Relaxed structures: Fm-3m BaO(100) on R-3m KDyS2(10-11)

8 cells of BaO(100) on 4 of KDyS2(10-11), with [01-1] along [01-1-1]; the film is strained by +0.2% and −2.9% in the plane and +1.2% along its normal. The learned potential PET-MAD placed the film on the substrate, for up to three pairs of terminations. DFT then relaxed up to 6 Å on each side of the interface, with the rest of the substrate held and the rest of the film rigid, and the same atoms of each slab alone.

The interface (56 Ba, 24 Dy, 24 K, 56 O and 48 S atoms), relaxed in r2SCAN+rVV10:
208
Lattice="-2.0092 7.3659 0 -14.0643 -7.3659 0 0 0 53.76" pbc="T T F"
K -12.079 -3.037 6.903
K -6.052 4.329 6.903
S -14.031 -0.854 7.739
S -5.994 -0.854 7.739
S -10.078 -0.919 7.783
S -2.042 -0.919 7.783
Dy -14.079 -6.944 8.814
Dy -8.052 0.422 8.814
Dy -12.041 0.496 8.861
Dy -4.005 0.496 8.861
S -12.075 -5.079 9.538
S -6.047 2.287 9.538
S -10.027 2.226 9.599
S -1.99 2.226 9.599
K -14.105 -2.801 10.295
K -10.004 -2.817 10.317
K -6.068 -2.801 10.295
K -3.977 4.549 10.317
S -12.066 -0.488 11.311
S -8.026 -0.488 11.3
S -4.029 -0.488 11.311
S -1.998 6.878 11.3
Dy -12.057 -6.123 12.132
Dy -10.042 1.224 12.14
Dy -6.03 1.242 12.132
Dy -2.005 1.224 12.14
S -14.064 -4.503 13.056
S -10.046 -4.503 13.056
S -8.037 2.863 13.056
S -4.018 2.863 13.056
K -12.055 -2.192 13.862
K -8.037 -2.192 13.862
K -6.028 5.174 13.862
K -2.009 5.174 13.862
S -14.064 0.118 14.669
S -10.046 0.118 14.669
S -6.028 0.118 14.669
S -2.009 0.118 14.669
Dy -14.064 -5.601 15.581
Dy -12.055 1.765 15.581
Dy -8.037 1.765 15.581
Dy -4.018 1.765 15.581
S -12.055 -3.955 16.493
S -8.037 -3.955 16.493
S -6.028 3.411 16.493
S -2.009 3.411 16.493
K -14.064 -1.644 17.299
K -10.046 -1.644 17.299
K -6.028 -1.644 17.299
K -4.018 5.722 17.299
S -14.064 -6.699 18.105
S -12.055 0.666 18.105
S -8.037 0.666 18.105
S -4.018 0.666 18.105
Dy -12.055 -5.053 19.017
Dy -10.046 2.313 19.017
Dy -6.028 2.313 19.017
Dy -2.009 2.313 19.017
S -14.064 -3.407 19.93
S -10.046 -3.407 19.93
S -8.037 3.959 19.93
S -4.018 3.959 19.93
K -12.055 -1.096 20.736
K -8.037 -1.096 20.736
K -4.018 -1.096 20.736
K -2.009 6.27 20.736
S -12.055 -6.152 21.542
S -10.046 1.214 21.542
S -6.028 1.214 21.542
S -2.009 1.214 21.542
Dy -14.064 -4.519 22.448
Dy -10.046 -4.524 22.431
Dy -8.038 2.841 22.444
Dy -4.018 2.832 22.443
S -12.046 -2.795 23.293
S -8.047 -2.81 23.302
S -6.021 4.542 23.306
S -2.017 4.541 23.301
K -14.125 -0.48 24.252
K -10.009 -0.495 24.333
K -6.068 -0.505 24.29
K -1.953 -0.488 24.297
S -14.054 -5.519 25.011
S -12.062 1.812 25.001
S -8.058 1.815 24.979
S -4 1.767 25.029
Dy -12.061 -3.757 25.732
Dy -8.041 -3.773 25.745
Dy -6.032 3.516 25.728
Dy -1.997 3.596 25.759
S -6.021 -2.466 26.824
S -14.061 -2.372 26.777
S -4.047 4.945 26.759
S -10.058 -2.451 26.897
K -12.264 -0.011 27.536
K -4.106 -0.318 27.629
O -12.844 0.654 29.993
Ba -7.736 3.893 30.029
Ba -3.922 4.791 30.047
Ba -13.254 -5.322 30.093
Ba -9.464 -4.373 30.085
Ba -14.285 -1.708 30.066
Ba -6.76 0.184 30.118
O -4.32 -1.113 30.155
Ba -10.362 -0.84 30.167
O -9.159 1.586 30.237
O -5.35 2.456 30.223
O -0.579 -0.243 30.347
Ba -2.882 1.165 30.334
O -1.573 3.418 30.324
O -11.914 -3.018 30.363
O -8.058 -2.128 30.415
O -13.219 -5.355 32.775
O -9.48 -4.445 32.806
O -10.464 -0.724 32.815
O -6.708 0.191 32.782
Ba -12.847 0.63 32.806
Ba -11.855 -3.048 32.913
Ba -8.062 -2.135 32.95
O -14.234 -1.639 32.881
Ba -4.323 -1.207 32.862
O -2.938 1.127 32.887
Ba -9.096 1.584 32.871
Ba -5.352 2.512 32.882
Ba -1.536 3.445 32.938
O -7.687 3.88 32.864
O -3.958 4.786 32.852
Ba -2.532 7.073 32.922
Ba -13.233 -5.336 35.699
Ba -9.466 -4.415 35.699
O -11.852 -3.034 35.699
O -8.085 -2.113 35.699
Ba -14.238 -1.653 35.699
O -4.318 -1.193 35.699
Ba -10.471 -0.732 35.699
O -0.55 -0.272 35.699
Ba -6.704 0.189 35.699
O -12.857 0.649 35.699
Ba -2.936 1.109 35.699
O -9.09 1.57 35.699
O -5.322 2.49 35.699
O -1.555 3.411 35.699
Ba -7.708 3.872 35.699
Ba -3.941 4.792 35.699
O -13.233 -5.336 38.491
O -9.466 -4.415 38.491
Ba -11.852 -3.034 38.491
Ba -8.085 -2.113 38.491
O -14.238 -1.653 38.491
Ba -4.318 -1.193 38.491
O -10.471 -0.732 38.491
Ba -0.55 -0.272 38.491
O -6.704 0.189 38.491
Ba -12.857 0.649 38.491
O -2.936 1.109 38.491
Ba -9.09 1.57 38.491
Ba -5.322 2.49 38.491
Ba -1.555 3.411 38.491
O -7.708 3.872 38.491
O -3.941 4.792 38.491
Ba -13.233 -5.336 41.282
Ba -9.466 -4.415 41.282
O -11.852 -3.034 41.282
O -8.085 -2.113 41.282
Ba -14.238 -1.653 41.282
O -4.318 -1.193 41.282
Ba -10.471 -0.732 41.282
O -0.55 -0.272 41.282
Ba -6.704 0.189 41.282
O -12.857 0.649 41.282
Ba -2.936 1.109 41.282
O -9.09 1.57 41.282
O -5.322 2.49 41.282
O -1.555 3.411 41.282
Ba -7.708 3.872 41.282
Ba -3.941 4.792 41.282
O -13.243 -5.328 44.15
O -9.476 -4.408 44.15
Ba -11.851 -3.031 44.086
Ba -8.084 -2.11 44.086
O -14.247 -1.645 44.15
Ba -4.317 -1.19 44.086
O -10.48 -0.725 44.15
Ba -0.549 -0.269 44.086
O -6.713 0.196 44.15
Ba -12.856 0.652 44.086
O -2.946 1.117 44.15
Ba -9.088 1.573 44.086
Ba -5.321 2.493 44.086
Ba -1.554 3.414 44.086
O -7.718 3.879 44.15
O -3.95 4.8 44.15
O -11.856 -3.041 46.697
O -8.089 -2.12 46.697
O -4.322 -1.199 46.697
O -0.554 -0.278 46.697
O -12.861 0.642 46.697
O -9.093 1.563 46.697
O -5.326 2.484 46.697
O -1.559 3.404 46.697
Ba -13.235 -5.337 46.852
Ba -9.468 -4.416 46.852
Ba -14.24 -1.654 46.852
Ba -10.472 -0.733 46.852
Ba -6.705 0.188 46.852
Ba -2.938 1.108 46.852
Ba -7.71 3.871 46.852
Ba -3.942 4.791 46.852

The strained slab of Fm-3m BaO(100) alone (56 Ba and 56 O atoms), relaxed in r2SCAN+rVV10:
112
Lattice="-2.0092 7.3659 0 -14.0643 -7.3659 0 0 0 30.24" pbc="T T F"
Ba -13.233 -5.341 6.766
Ba -9.466 -4.42 6.766
Ba -14.238 -1.658 6.766
Ba -10.471 -0.737 6.766
Ba -6.704 0.184 6.766
Ba -2.936 1.104 6.766
Ba -7.708 3.867 6.766
Ba -3.941 4.787 6.766
O -11.853 -3.04 6.916
O -8.086 -2.12 6.916
O -4.319 -1.199 6.916
O -0.551 -0.278 6.916
O -12.858 0.642 6.916
O -9.09 1.563 6.916
O -5.323 2.484 6.916
O -1.556 3.405 6.916
O -13.234 -5.34 9.437
O -9.467 -4.419 9.437
O -14.239 -1.657 9.437
O -10.472 -0.736 9.437
O -6.705 0.185 9.437
O -2.937 1.105 9.437
O -7.709 3.868 9.437
O -3.942 4.788 9.437
Ba -11.851 -3.039 9.527
Ba -8.084 -2.119 9.527
Ba -4.317 -1.198 9.527
Ba -0.549 -0.277 9.527
Ba -12.856 0.644 9.527
Ba -9.089 1.565 9.527
Ba -5.321 2.485 9.527
Ba -1.554 3.406 9.527
Ba -13.231 -5.341 12.329
Ba -9.464 -4.421 12.329
O -11.85 -3.039 12.329
O -8.083 -2.119 12.329
Ba -14.236 -1.658 12.329
O -4.316 -1.198 12.329
Ba -10.469 -0.738 12.329
O -0.548 -0.277 12.329
Ba -6.702 0.183 12.329
O -12.855 0.644 12.329
Ba -2.934 1.104 12.329
O -9.087 1.564 12.329
O -5.32 2.485 12.329
O -1.553 3.406 12.329
Ba -7.706 3.866 12.329
Ba -3.939 4.787 12.329
O -13.231 -5.341 15.12
O -9.464 -4.421 15.12
Ba -11.85 -3.039 15.12
Ba -8.083 -2.119 15.12
O -14.236 -1.658 15.12
Ba -4.316 -1.198 15.12
O -10.469 -0.738 15.12
Ba -0.548 -0.277 15.12
O -6.702 0.183 15.12
Ba -12.855 0.644 15.12
O -2.934 1.104 15.12
Ba -9.087 1.564 15.12
Ba -5.32 2.485 15.12
Ba -1.553 3.406 15.12
O -7.706 3.866 15.12
O -3.939 4.787 15.12
Ba -13.231 -5.341 17.911
Ba -9.464 -4.421 17.911
O -11.85 -3.039 17.911
O -8.083 -2.119 17.911
Ba -14.236 -1.658 17.911
O -4.316 -1.198 17.911
Ba -10.469 -0.738 17.911
O -0.548 -0.277 17.911
Ba -6.702 0.183 17.911
O -12.855 0.644 17.911
Ba -2.934 1.104 17.911
O -9.087 1.564 17.911
O -5.32 2.485 17.911
O -1.553 3.406 17.911
Ba -7.706 3.866 17.911
Ba -3.939 4.787 17.911
Ba -11.849 -3.037 20.715
Ba -8.082 -2.116 20.715
Ba -4.314 -1.195 20.715
Ba -0.547 -0.274 20.715
Ba -12.854 0.646 20.715
Ba -9.086 1.567 20.715
Ba -5.319 2.488 20.715
Ba -1.552 3.409 20.715
O -13.241 -5.334 20.779
O -9.473 -4.413 20.779
O -14.245 -1.651 20.779
O -10.478 -0.73 20.779
O -6.711 0.191 20.779
O -2.944 1.111 20.779
O -7.716 3.874 20.779
O -3.948 4.794 20.779
O -11.854 -3.046 23.326
O -8.087 -2.125 23.326
O -4.319 -1.205 23.326
O -0.552 -0.284 23.326
O -12.858 0.637 23.326
O -9.091 1.558 23.326
O -5.324 2.478 23.326
O -1.557 3.399 23.326
Ba -13.233 -5.342 23.481
Ba -9.466 -4.421 23.481
Ba -14.237 -1.659 23.481
Ba -10.47 -0.739 23.481
Ba -6.703 0.182 23.481
Ba -2.936 1.103 23.481
Ba -7.708 3.865 23.481
Ba -3.94 4.786 23.481
